Relaxed structures: amorphous Ga0.6Zr0.4O1.03N0.44 on GaN

The learned potential PET-MAD made the insulator by melting and quenching. DFT then relaxed each cell, the stacks only partly.

A periodic stack with two interfaces, and hydrogen caps where the channel is cut (Ga150H18N144O58Zr20), relaxed in r2SCAN:
390
Lattice="9.5674 5.5237 0 -9.5674 5.5237 0 0 0 47.1759" pbc="T T T"
Ga 0.017 0.01 0.047
Ga 4.736 2.768 0.014
Ga -3.223 5.539 0.004
Ga -1.609 8.295 0.036
Ga -4.788 2.779 0.1
Ga -1.603 2.752 0.055
Ga -0.01 5.548 0.053
Ga 1.59 8.298 0.104
N 0.021 1.884 0.609
N 3.112 1.871 0.614
N -4.829 4.643 0.626
N -1.631 4.601 0.632
N 1.601 4.625 0.581
N 4.787 4.619 0.645
N -7.974 4.634 0.675
N 6.39 7.348 0.661
N -3.214 7.363 0.654
N -0.024 7.373 0.674
N 3.191 7.378 0.671
N -1.571 10.134 0.654
Ga 0.014 1.854 2.575
Ga 3.172 1.85 2.567
Ga -7.97 4.612 2.61
Ga -4.794 4.614 2.591
Ga -1.603 4.603 2.595
Ga 1.606 4.599 2.552
Ga 4.783 4.608 2.575
Ga 7.973 4.606 2.599
Ga -3.196 7.366 2.594
Ga -0.007 7.366 2.612
Ga 3.19 7.355 2.603
Ga 6.383 7.355 2.605
N 0 0 3.237
N -4.784 2.762 3.237
N -1.595 2.762 3.237
N 1.595 2.762 3.237
N 4.784 2.762 3.237
N -6.378 5.524 3.237
N -3.189 5.524 3.237
N 0 5.524 3.237
N 3.189 5.524 3.237
N 6.378 5.524 3.237
N -1.595 8.286 3.237
N 1.595 8.286 3.237
Ga 0 0 5.194
Ga -4.784 2.762 5.194
Ga -1.595 2.762 5.194
Ga 1.595 2.762 5.194
Ga 4.784 2.762 5.194
Ga -6.378 5.524 5.194
Ga -3.189 5.524 5.194
Ga 0 5.524 5.194
Ga 3.189 5.524 5.194
Ga 6.378 5.524 5.194
Ga -1.595 8.286 5.194
Ga 1.595 8.286 5.194
N -3.189 1.841 5.835
N 0 1.841 5.835
N 3.189 1.841 5.835
N -7.973 4.603 5.835
N -4.784 4.603 5.835
N -1.595 4.603 5.835
N 1.595 4.603 5.835
N 4.784 4.603 5.835
N 7.973 4.603 5.835
N -3.189 7.365 5.835
N 0 7.365 5.835
N 3.189 7.365 5.835
Ga -3.189 1.841 7.792
Ga 0 1.841 7.792
Ga 3.189 1.841 7.792
Ga -7.973 4.603 7.792
Ga -4.784 4.603 7.792
Ga -1.595 4.603 7.792
Ga 1.595 4.603 7.792
Ga 4.784 4.603 7.792
Ga 7.973 4.603 7.792
Ga -3.189 7.365 7.792
Ga 0 7.365 7.792
Ga 3.189 7.365 7.792
N 0 0 8.432
N -4.784 2.762 8.432
N -1.595 2.762 8.432
N 1.595 2.762 8.432
N 4.784 2.762 8.432
N -6.378 5.524 8.432
N -3.189 5.524 8.432
N 0 5.524 8.432
N 3.189 5.524 8.432
N 6.378 5.524 8.432
N -1.595 8.286 8.432
N 1.595 8.286 8.432
Ga 0 0 10.389
Ga -4.784 2.762 10.389
Ga -1.595 2.762 10.389
Ga 1.595 2.762 10.389
Ga 4.784 2.762 10.389
Ga -6.378 5.524 10.389
Ga -3.189 5.524 10.389
Ga 0 5.524 10.389
Ga 3.189 5.524 10.389
Ga 6.378 5.524 10.389
Ga -1.595 8.286 10.389
Ga 1.595 8.286 10.389
N -3.189 1.841 11.029
N 0 1.841 11.029
N 3.189 1.841 11.029
N -7.973 4.603 11.029
N -4.784 4.603 11.029
N -1.595 4.603 11.029
N 1.595 4.603 11.029
N 4.784 4.603 11.029
N 7.973 4.603 11.029
N -3.189 7.365 11.029
N 0 7.365 11.029
N 3.189 7.365 11.029
H -3.189 1.841 12.049
H 0 1.841 12.049
H 3.189 1.841 12.049
H -7.973 4.603 12.049
H -1.595 4.603 12.049
H 4.784 4.603 12.049
H -3.189 7.365 12.049
H 0 7.365 12.049
H 3.189 7.365 12.049
H -3.189 1.841 16.009
H 0 1.841 16.009
H 3.189 1.841 16.009
H -7.973 4.603 16.009
H -1.595 4.603 16.009
H 4.784 4.603 16.009
H -3.189 7.365 16.009
H 0 7.365 16.009
H 3.189 7.365 16.009
N -3.189 1.841 17.029
N 0 1.841 17.029
N 3.189 1.841 17.029
N -7.973 4.603 17.029
N -4.784 4.603 17.029
N -1.595 4.603 17.029
N 1.595 4.603 17.029
N 4.784 4.603 17.029
N 7.973 4.603 17.029
N -3.189 7.365 17.029
N 0 7.365 17.029
N 3.189 7.365 17.029
Ga 0 0 17.669
Ga -4.784 2.762 17.669
Ga -1.595 2.762 17.669
Ga 1.595 2.762 17.669
Ga 4.784 2.762 17.669
Ga -6.378 5.524 17.669
Ga -3.189 5.524 17.669
Ga 0 5.524 17.669
Ga 3.189 5.524 17.669
Ga 6.378 5.524 17.669
Ga -1.595 8.286 17.669
Ga 1.595 8.286 17.669
N 0 0 19.626
N -4.784 2.762 19.626
N -1.595 2.762 19.626
N 1.595 2.762 19.626
N 4.784 2.762 19.626
N -6.378 5.524 19.626
N -3.189 5.524 19.626
N 0 5.524 19.626
N 3.189 5.524 19.626
N 6.378 5.524 19.626
N -1.595 8.286 19.626
N 1.595 8.286 19.626
Ga -3.189 1.841 20.266
Ga 0 1.841 20.266
Ga 3.189 1.841 20.266
Ga -7.973 4.603 20.266
Ga -4.784 4.603 20.266
Ga -1.595 4.603 20.266
Ga 1.595 4.603 20.266
Ga 4.784 4.603 20.266
Ga 7.973 4.603 20.266
Ga -3.189 7.365 20.266
Ga 0 7.365 20.266
Ga 3.189 7.365 20.266
N -3.189 1.841 22.223
N 0 1.841 22.223
N 3.189 1.841 22.223
N -7.973 4.603 22.223
N -4.784 4.603 22.223
N -1.595 4.603 22.223
N 1.595 4.603 22.223
N 4.784 4.603 22.223
N 7.973 4.603 22.223
N -3.189 7.365 22.223
N 0 7.365 22.223
N 3.189 7.365 22.223
Ga 0 0 22.863
Ga -4.784 2.762 22.863
Ga -1.595 2.762 22.863
Ga 1.595 2.762 22.863
Ga 4.784 2.762 22.863
Ga -6.378 5.524 22.863
Ga -3.189 5.524 22.863
Ga 0 5.524 22.863
Ga 3.189 5.524 22.863
Ga 6.378 5.524 22.863
Ga -1.595 8.286 22.863
Ga 1.595 8.286 22.863
N 0 0 24.82
N -4.784 2.762 24.82
N -1.595 2.762 24.82
N 1.595 2.762 24.82
N 4.784 2.762 24.82
N -6.378 5.524 24.82
N -3.189 5.524 24.82
N 0 5.524 24.82
N 3.189 5.524 24.82
N 6.378 5.524 24.82
N -1.595 8.286 24.82
N 1.595 8.286 24.82
Ga -4.774 4.59 25.415
Ga 1.583 10.124 25.44
Ga 0.005 1.841 25.471
Ga 3.186 1.854 25.47
Ga -1.581 4.599 25.481
Ga 1.583 4.615 25.477
Ga 4.793 4.609 25.455
Ga -3.186 7.368 25.466
Ga -0.003 7.357 25.497
Ga 3.183 7.368 25.458
Ga 6.386 7.356 25.475
Ga -1.596 10.115 25.494
N -4.76 4.54 27.339
N 0.025 1.836 27.42
N -7.979 4.613 27.375
N -1.575 4.583 27.44
N 1.568 4.639 27.414
N 4.814 4.609 27.376
N -3.198 7.335 27.423
N 6.403 7.33 27.432
N 3.175 7.378 27.412
N 3.186 1.851 27.462
N 0.009 7.346 27.455
N -1.575 10.068 27.452
Ga -6.341 5.49 27.891
Ga 4.804 2.783 28.023
Ga -3.199 5.475 27.969
Ga 3.198 5.523 28.003
Ga 4.794 8.228 28.005
Ga 1.595 8.313 28.045
Ga 0 11.039 28.044
Ga -1.581 2.737 28.075
Ga 1.574 2.811 28.079
Ga 6.412 5.486 28.131
Ga -0.016 5.525 28.205
Ga -1.592 8.214 28.153
O -6.244 5.007 29.668
O -3.428 5.223 29.807
O 3.429 5.507 29.808
O -1.352 2.627 29.903
O 4.848 2.994 29.895
O 1.608 3.283 29.897
O -9.477 5.573 29.914
O 4.812 8.076 29.91
O 1.386 8.528 29.902
N 6.579 5.45 30.032
N -1.696 7.917 30.071
N -0.272 5.612 30.159
Ga -4.931 4.19 30.693
Ga 0.118 7.445 30.679
Ga -2.948 9.155 30.751
Ga -0.267 3.844 30.907
Zr 3.276 3.786 30.882
Ga 5.181 6.467 30.858
Zr -7.755 4.875 31.02
Zr -1.269 0.916 31.269
Zr -2.368 6.082 31.25
O -6.734 6.716 31.547
O -3.011 1.862 32.033
O 0.148 2.35 31.966
O 4.25 5.424 32.075
O -6.494 3.84 32.174
O -4.152 4.953 32.199
O 7.627 4.53 32.347
N -3.582 7.648 32.301
N -1.475 4.535 32.502
O 0.253 7.938 32.497
O -9.104 5.529 32.577
Ga -5.163 6.617 32.631
O 2.861 3.389 32.923
Ga -2.981 3.455 33.033
Zr 1.591 1.792 33.351
Ga -0.349 9.558 33.355
O 1.298 5.415 33.573
Ga -3.04 8.927 33.575
Zr 3.39 5.237 33.9
Ga -0.306 4.465 34.03
O -6.276 6.059 34.031
Zr -5.994 3.826 34.295
O 2.899 7.288 34.309
O 5.316 4.455 34.357
Zr 0.839 7.189 34.419
O -1.472 8.582 34.53
N -4.001 3.246 34.581
N 0.442 2.85 34.697
O 1.07 9.385 34.67
O -0.808 5.986 35.09
O 3.431 4.835 35.894
Ga -3.277 2.276 36.029
O -6.477 4.119 36.224
Ga 5.411 4.538 36.283
O -3.444 8.286 36.407
Ga 0.237 2.592 36.498
N 6.582 6.003 36.538
Zr -1.574 7.493 36.451
O 0.686 7.423 36.59
Ga 1.043 9.654 36.583
O -1.553 2.849 36.912
O 0.565 0.571 37.072
O -0.824 9.366 37.197
Ga 8.156 5.579 37.435
O -4.096 3.125 37.576
Ga 2.862 4.35 37.56
N 1.486 3.084 37.861
O -2.448 6.562 37.949
O 4.589 3.862 38.032
N -5.733 6.234 38.028
Zr -5.701 4.204 38.159
Ga 2.037 1.262 38.303
Ga 1.448 7.342 38.288
Zr -4.196 7.52 38.343
O 1.831 9.153 38.259
O 2.711 6.003 38.379
Zr -2.392 2.796 38.841
O 7.96 6.421 39.181
Ga 0.869 3.342 39.744
N -0.893 3.795 39.84
O 1.129 6.936 40.08
N 1.63 1.273 40.212
N -3.529 3.818 40.25
O -6.32 4.109 40.283
Ga 2.692 5.771 40.298
O -4.723 7.776 40.419
N -0.033 9.672 40.639
O 4.337 6.595 40.671
O -1.812 6.92 40.684
N 2.251 4.047 40.783
Ga -7.885 4.945 40.816
Ga -0.24 7.823 41.044
Ga 3.055 2.374 41.103
Zr -1.991 4.957 41.072
Zr 8.432 5.679 41.054
O 6.743 4.665 41.314
Zr -5.042 3.112 41.514
Ga -3.725 8.53 41.789
Ga 5.274 5.747 42.059
O -7.776 4.783 42.755
O -6.4 7.144 42.845
O 3.247 7.701 42.805
O -0.508 0.948 42.931
O -4.498 4.59 42.919
N 0.037 7.494 42.88
N 4.74 4.196 42.98
N 5.964 7.289 43.021
N -1.443 4.528 43.122
N -3.188 7.416 43.179
Zr 1.668 8.429 43.628
Zr 1.486 0.9 44.011
Zr -1.376 6.71 44.036
Zr -3.175 3.563 44.077
Zr -4.817 6.453 44.075
Ga -0.104 3.914 44.398
Ga 3.33 3.926 44.422
Ga 6.138 3.601 44.537
Ga 7.999 6.359 44.498
Ga 4.879 6.54 44.616
N 1.518 2.994 44.883
N 6.497 5.45 45.207
N 3.33 5.656 45.185
O -1.522 2.675 45.277
N 4.636 2.693 45.316
O -3.368 5.427 45.282
O -6.581 5.776 45.254
O 0.047 0.248 45.368
O -0.261 5.509 45.397
O -1.823 8.253 45.377
O -4.514 2.726 45.454
O 1.483 8.468 45.506
Ga 1.577 2.823 46.983
Ga 3.201 5.572 47.057
Ga 6.395 5.494 47.157
Ga -6.431 5.562 47.151

A periodic stack with two interfaces, and hydrogen caps where the channel is cut (Ga150H18N144O58Zr20), relaxed in r2SCAN:
390
Lattice="9.5674 5.5237 0 -9.5674 5.5237 0 0 0 46.6985" pbc="T T T"
Ga -4.796 2.795 0.022
Ga -9.525 5.53 0.004
Ga -0.034 5.499 0.034
Ga -3.206 5.559 0.034
Ga -1.608 2.733 0.32
N 3.173 1.892 0.58
N 1.597 4.611 0.58
N 4.809 4.614 0.601
N 7.974 4.646 0.601
N -3.179 7.399 0.629
N -0.033 7.361 0.599
N 3.176 7.375 0.632
N 1.612 10.092 0.622
N 0.037 1.819 0.715
N -4.806 4.639 0.652
N -1.624 4.622 0.699
N 6.314 7.358 0.72
Ga 3.19 1.855 2.549
Ga 0.025 1.829 2.633
Ga -4.788 4.61 2.595
Ga -1.602 4.623 2.637
Ga 1.598 4.599 2.568
Ga 4.79 4.598 2.562
Ga 7.971 4.608 2.569
Ga -3.189 7.378 2.567
Ga -0.008 7.371 2.568
Ga 3.184 7.367 2.583
Ga 6.354 7.352 2.644
Ga 1.601 10.118 2.58
N 0 0 3.237
N -4.784 2.762 3.237
N -1.595 2.762 3.237
N 1.595 2.762 3.237
N 4.784 2.762 3.237
N -6.378 5.524 3.237
N -3.189 5.524 3.237
N 0 5.524 3.237
N 3.189 5.524 3.237
N 6.378 5.524 3.237
N -1.595 8.286 3.237
N 1.595 8.286 3.237
Ga 0 0 5.194
Ga -4.784 2.762 5.194
Ga -1.595 2.762 5.194
Ga 1.595 2.762 5.194
Ga 4.784 2.762 5.194
Ga -6.378 5.524 5.194
Ga -3.189 5.524 5.194
Ga 0 5.524 5.194
Ga 3.189 5.524 5.194
Ga 6.378 5.524 5.194
Ga -1.595 8.286 5.194
Ga 1.595 8.286 5.194
N -3.189 1.841 5.834
N 0 1.841 5.834
N 3.189 1.841 5.834
N -7.973 4.603 5.834
N -4.784 4.603 5.834
N -1.595 4.603 5.834
N 1.595 4.603 5.834
N 4.784 4.603 5.834
N 7.973 4.603 5.834
N -3.189 7.365 5.834
N 0 7.365 5.834
N 3.189 7.365 5.834
Ga -3.189 1.841 7.791
Ga 0 1.841 7.791
Ga 3.189 1.841 7.791
Ga -7.973 4.603 7.791
Ga -4.784 4.603 7.791
Ga -1.595 4.603 7.791
Ga 1.595 4.603 7.791
Ga 4.784 4.603 7.791
Ga 7.973 4.603 7.791
Ga -3.189 7.365 7.791
Ga 0 7.365 7.791
Ga 3.189 7.365 7.791
N 0 0 8.432
N -4.784 2.762 8.432
N -1.595 2.762 8.432
N 1.595 2.762 8.432
N 4.784 2.762 8.432
N -6.378 5.524 8.432
N -3.189 5.524 8.432
N 0 5.524 8.432
N 3.189 5.524 8.432
N 6.378 5.524 8.432
N -1.595 8.286 8.432
N 1.595 8.286 8.432
Ga 0 0 10.389
Ga -4.784 2.762 10.389
Ga -1.595 2.762 10.389
Ga 1.595 2.762 10.389
Ga 4.784 2.762 10.389
Ga -6.378 5.524 10.389
Ga -3.189 5.524 10.389
Ga 0 5.524 10.389
Ga 3.189 5.524 10.389
Ga 6.378 5.524 10.389
Ga -1.595 8.286 10.389
Ga 1.595 8.286 10.389
N -3.189 1.841 11.029
N 0 1.841 11.029
N 3.189 1.841 11.029
N -7.973 4.603 11.029
N -4.784 4.603 11.029
N -1.595 4.603 11.029
N 1.595 4.603 11.029
N 4.784 4.603 11.029
N 7.973 4.603 11.029
N -3.189 7.365 11.029
N 0 7.365 11.029
N 3.189 7.365 11.029
H -3.189 1.841 12.049
H 0 1.841 12.049
H 3.189 1.841 12.049
H -7.973 4.603 12.049
H -1.595 4.603 12.049
H 4.784 4.603 12.049
H -3.189 7.365 12.049
H 0 7.365 12.049
H 3.189 7.365 12.049
H -3.189 1.841 16.009
H 0 1.841 16.009
H 3.189 1.841 16.009
H -7.973 4.603 16.009
H -1.595 4.603 16.009
H 4.784 4.603 16.009
H -3.189 7.365 16.009
H 0 7.365 16.009
H 3.189 7.365 16.009
N -3.189 1.841 17.029
N 0 1.841 17.029
N 3.189 1.841 17.029
N -7.973 4.603 17.029
N -4.784 4.603 17.029
N -1.595 4.603 17.029
N 1.595 4.603 17.029
N 4.784 4.603 17.029
N 7.973 4.603 17.029
N -3.189 7.365 17.029
N 0 7.365 17.029
N 3.189 7.365 17.029
Ga 0 0 17.669
Ga -4.784 2.762 17.669
Ga -1.595 2.762 17.669
Ga 1.595 2.762 17.669
Ga 4.784 2.762 17.669
Ga -6.378 5.524 17.669
Ga -3.189 5.524 17.669
Ga 0 5.524 17.669
Ga 3.189 5.524 17.669
Ga 6.378 5.524 17.669
Ga -1.595 8.286 17.669
Ga 1.595 8.286 17.669
N 0 0 19.626
N -4.784 2.762 19.626
N -1.595 2.762 19.626
N 1.595 2.762 19.626
N 4.784 2.762 19.626
N -6.378 5.524 19.626
N -3.189 5.524 19.626
N 0 5.524 19.626
N 3.189 5.524 19.626
N 6.378 5.524 19.626
N -1.595 8.286 19.626
N 1.595 8.286 19.626
Ga -3.189 1.841 20.266
Ga 0 1.841 20.266
Ga 3.189 1.841 20.266
Ga -7.973 4.603 20.266
Ga -4.784 4.603 20.266
Ga -1.595 4.603 20.266
Ga 1.595 4.603 20.266
Ga 4.784 4.603 20.266
Ga 7.973 4.603 20.266
Ga -3.189 7.365 20.266
Ga 0 7.365 20.266
Ga 3.189 7.365 20.266
N -3.189 1.841 22.223
N 0 1.841 22.223
N 3.189 1.841 22.223
N -7.973 4.603 22.223
N -4.784 4.603 22.223
N -1.595 4.603 22.223
N 1.595 4.603 22.223
N 4.784 4.603 22.223
N 7.973 4.603 22.223
N -3.189 7.365 22.223
N 0 7.365 22.223
N 3.189 7.365 22.223
Ga 0 0 22.863
Ga -4.784 2.762 22.863
Ga -1.595 2.762 22.863
Ga 1.595 2.762 22.863
Ga 4.784 2.762 22.863
Ga -6.378 5.524 22.863
Ga -3.189 5.524 22.863
Ga 0 5.524 22.863
Ga 3.189 5.524 22.863
Ga 6.378 5.524 22.863
Ga -1.595 8.286 22.863
Ga 1.595 8.286 22.863
N 0 0 24.82
N -4.784 2.762 24.82
N -1.595 2.762 24.82
N 1.595 2.762 24.82
N 4.784 2.762 24.82
N -6.378 5.524 24.82
N -3.189 5.524 24.82
N 0 5.524 24.82
N 3.189 5.524 24.82
N 6.378 5.524 24.82
N -1.595 8.286 24.82
N 1.595 8.286 24.82
Ga 0.001 1.866 25.427
Ga -7.948 4.592 25.425
Ga 7.948 4.589 25.435
Ga 3.199 1.847 25.5
Ga -4.771 4.6 25.489
Ga -1.599 4.613 25.469
Ga 1.6 4.611 25.482
Ga 4.776 4.593 25.492
Ga -3.2 7.359 25.51
Ga -0.005 7.368 25.457
Ga 3.198 7.355 25.486
Ga 6.379 7.36 25.47
N 0.004 1.841 27.417
N -7.945 4.605 27.401
N -4.763 4.579 27.442
N -1.591 4.597 27.4
N 1.606 4.601 27.422
N 4.785 4.579 27.427
N 7.959 4.601 27.415
N 6.409 7.332 27.416
N -0.003 7.393 27.37
N 3.218 7.35 27.436
N -3.206 7.344 27.455
N -6.378 7.36 27.467
Ga 0.007 11.028 27.705
Ga -1.598 2.774 28.035
Ga 0 5.558 28.033
Ga 1.611 8.261 28.031
Ga 1.596 2.774 28.061
Ga -6.345 5.505 28.064
Ga 6.346 5.499 28.075
Ga 4.82 8.247 28.075
Ga -1.602 8.265 28.102
Ga 4.791 2.77 28.209
Ga -3.164 5.499 28.158
Ga 3.213 5.515 28.159
O 1.533 8.368 29.826
O -4.43 2.714 29.898
O 1.463 2.696 29.948
O -1.514 2.829 29.907
O -6.238 5.451 29.929
O 6.294 5.469 29.947
N -0.018 5.658 29.898
N 3.281 5.374 30.025
N -1.672 8.39 29.97
N 4.743 2.749 30.117
N -3.079 5.405 30.082
Ga -1.442 4.616 30.738
Ga 7.8 4.513 30.995
Zr 1.556 4.837 30.973
Ga 6.549 7.232 30.99
Zr 0.15 7.71 30.999
Zr -4.778 4.339 31.123
Zr -6.445 7.187 31.114
Zr -3.205 7.271 31.109
Ga -0.065 2.138 31.256
Zr 4.635 4.706 31.364
N 8.191 6.293 31.63
O -4.867 6.292 32.04
O -0.233 9.375 32.062
O -3.159 3.356 32.176
O 2.992 3.601 32.215
N -0.117 3.888 32.177
N 1.403 1.242 32.346
O 1.259 6.432 32.29
O 5.286 6.443 32.258
O -1.527 6.617 32.271
O -3.123 9.156 32.251
O -5.733 3.452 32.653
Zr 9.475 5.547 33.3
Zr -0.378 5.555 33.544
Zr -4.043 2.41 33.814
Ga 2.495 8.475 33.767
Zr 1.514 2.659 33.895
Ga -3.065 9.012 34.153
N 1.332 9.781 34.312
O 4.928 4.347 34.524
N -0.103 1.724 34.706
O -1.452 9.74 34.73
O 1.151 4.537 34.809
O -3.56 7.287 34.807
O -1.612 4.745 34.889
O 0.371 7.074 34.911
N 3.458 7.296 34.91
O 6.493 6.661 34.993
O -6.727 7.134 35.165
O -4.086 3.948 35.324
Ga 1.935 6.198 35.529
Ga 0.08 8.922 35.63
Ga -7.581 5.474 35.684
Ga -5.07 7.638 35.92
Ga 8.115 6.115 36.15
Zr 4.904 5.501 36.165
Zr -2.932 5.772 36.237
Zr -0.548 3.478 36.309
Ga -5.465 3.177 36.352
O 0.241 10.728 36.564
N -6.736 4.363 36.895
O 2.801 5.427 36.949
N 4.614 3.514 37.147
O -2.327 7.63 37.149
O 6.725 5.21 37.2
O -4.691 6.219 37.2
O 4.965 7.374 37.289
O 0.505 8.16 37.337
O 1.149 3.013 37.394
N -1.465 2.042 37.515
N -1.275 5.076 37.484
Ga 2.845 3.707 37.794
Ga -0.798 7.013 37.958
Ga -3.384 8.999 38.363
Zr 1.607 9.696 38.492
Ga 0.105 1.796 38.666
Zr 6.274 6.889 38.769
Ga -5.274 6.568 39.034
O 2.999 2.519 39.276
O 5.346 5.16 39.316
Ga -1.074 4.646 39.391
N -9.084 5.629 39.376
O -6.097 5.025 39.573
O -3.773 7.443 39.649
O -1.858 9.063 39.561
N -0.592 6.505 39.778
O 1.959 8.26 39.95
N 0.034 3.159 40.104
O 4.923 7.687 40.078
O -2.652 4.322 40.23
O 2.381 5.142 40.35
Ga -0.937 10.457 40.383
O 7.538 6.508 40.48
Ga 1.157 6.669 40.493
Ga 1.892 3.266 40.618
Ga -2.11 7.491 40.636
Zr 4.264 5.925 40.968
Zr -6.008 3.666 41.171
Ga -1.069 2.272 41.424
Ga -2.721 4.881 41.967
O -0.96 9.505 42.02
O 2.208 2.376 42.158
N 3.502 7.386 42.236
O -7.254 4.799 42.349
O 5.27 4.905 42.329
O 0.809 6.514 42.268
O -4.537 4.653 42.383
N -2.222 6.71 42.426
O -0.311 1.039 42.692
N -1.866 3.328 42.828
Zr -7.869 6.401 43.31
Zr 8.256 4.879 43.703
Zr -0.206 6.998 43.745
Ga 4.825 4.597 44.035
Ga -3.173 7.434 43.954
Ga 3.234 7.378 44.022
Ga -3.083 2.324 44.092
Ga -0.423 3.459 44.176
Ga -4.919 4.743 44.173
N 4.967 2.892 44.681
O 6.488 5.809 44.676
N -1.568 8.445 44.675
O 1.159 2.676 44.775
N -4.783 2.9 44.787
O -0.263 5.27 44.843
O -6.389 5.647 44.827
O 3.518 5.668 44.841
O 1.548 7.789 44.814
O -3.429 5.69 44.877
O 0.241 10.862 44.867
O -1.65 2.554 45.231
Ga 1.554 2.764 46.602
Ga -4.765 8.291 46.551
Ga -1.613 8.334 46.591
Ga 1.572 8.254 46.648
Ga 3.213 5.536 46.691
Ga -6.403 5.567 46.691
Ga 6.388 5.576 46.674
